Relaxed crystal structures

TlInO2 (R-3m), relaxed in r2SCAN:
{"group": "R-3m", "cell": {"a": 3.328, "c": 19.339}, "sites": [["Tl", "3a", 0, 0, 0], ["In", "3b", 0, 0, 0.5], ["O", "6c", 0, 0, 0.2238]]}

AuInO2 (Cmcm), relaxed in r2SCAN:
{"group": "Cmcm", "cell": {"a": 3.319, "b": 15.691, "c": 45.378}, "sites": [["In", "4a", 0, 0, 0], ["In", "8f", 0, 0.6128, 0.05], ["In", "8f", 0, 0.225, 0.1], ["In", "8f", 0, 0.84, 0.1492], ["In", "8f", 0, 0.4484, 0.2017], ["In", "4c", 0, 0.0643, 0.25], ["O", "8f", 0, 0.59, 0.0025], ["O", "8f", 0, 0.2027, 0.0525], ["O", "8f", 0, 0.8154, 0.1021], ["O", "8f", 0, 0.4291, 0.153], ["O", "8f", 0, 0.0382, 0.2028], ["O", "4c", 0, 0.6505, 0.25], ["O", "8f", 0, 0.0229, 0.0474], ["O", "8f", 0, 0.6351, 0.0974], ["O", "8f", 0, 0.2481, 0.1473], ["O", "8f", 0, 0.8603, 0.1965], ["O", "4c", 0, 0.4714, 0.25], ["Au", "8f", 0, 0.3063, 0.025], ["Au", "8f", 0, 0.9191, 0.0747], ["Au", "8f", 0, 0.5324, 0.1255], ["Au", "8f", 0, 0.1421, 0.1744], ["Au", "8f", 0, 0.7491, 0.2194]]}

AuInO2 (C2/m), relaxed in r2SCAN:
{"group": "C2/m", "cell": {"a": 15.687, "b": 3.319, "c": 45.868, "beta": 98.3}, "sites": [["In", "4i", 0.3169, 0, 0.025], ["In", "4i", 0.9508, 0, 0.0749], ["In", "4i", 0.5846, 0, 0.1249], ["In", "4i", 0.2185, 0, 0.1748], ["In", "4i", 0.8523, 0, 0.2248], ["In", "4i", 0.4857, 0, 0.2748], ["In", "4i", 0.1214, 0, 0.3241], ["In", "4i", 0.752, 0, 0.3764], ["In", "4i", 0.3883, 0, 0.4249], ["In", "4i", 0.7906, 0, 0.4726], ["O", "4i", 0.908, 0, 0.0275], ["O", "4i", 0.5418, 0, 0.0775], ["O", "4i", 0.1756, 0, 0.1274], ["O", "4i", 0.8095, 0, 0.1774], ["O", "4i", 0.4433, 0, 0.2274], ["O", "4i", 0.077, 0, 0.277], ["O", "4i", 0.7122, 0, 0.3279], ["O", "4i", 0.3425, 0, 0.3777], ["O", "4i", 0.9747, 0, 0.4249], ["O", "4i", 0.3818, 0, 0.4719], ["O", "4i", 0.7259, 0, 0.0224], ["O", "4i", 0.3597, 0, 0.0724], ["O", "4i", 0.9936, 0, 0.1223], ["O", "4i", 0.6274, 0, 0.1723], ["O", "4i", 0.2613, 0, 0.2222], ["O", "4i", 0.8947, 0, 0.2723], ["O", "4i", 0.5287, 0, 0.3221], ["O", "4i", 0.1617, 0, 0.3713], ["O", "4i", 0.7949, 0, 0.4246], ["O", "4i", 0.206, 0, 0.479], ["Au", "2a", 0, 0, 0], ["Au", "4i", 0.6338, 0, 0.05], ["Au", "4i", 0.2677, 0, 0.0999], ["Au", "4i", 0.9016, 0, 0.1499], ["Au", "4i", 0.5353, 0, 0.1998], ["Au", "4i", 0.1691, 0, 0.2496], ["Au", "4i", 0.8039, 0, 0.3003], ["Au", "4i", 0.4344, 0, 0.3493], ["Au", "4i", 0.0606, 0, 0.3944], ["Au", "4i", 0.0858, 0, 0.4558], ["Au", "2d", 0, 0.5, 0.5]]}

AuInO2 (R-3m), relaxed in r2SCANh:
{"group": "R-3m", "cell": {"a": 3.311, "c": 18.486}, "sites": [["Au", "3a", 0, 0, 0], ["In", "3b", 0, 0, 0.5], ["O", "6c", 0, 0, 0.1106]]}
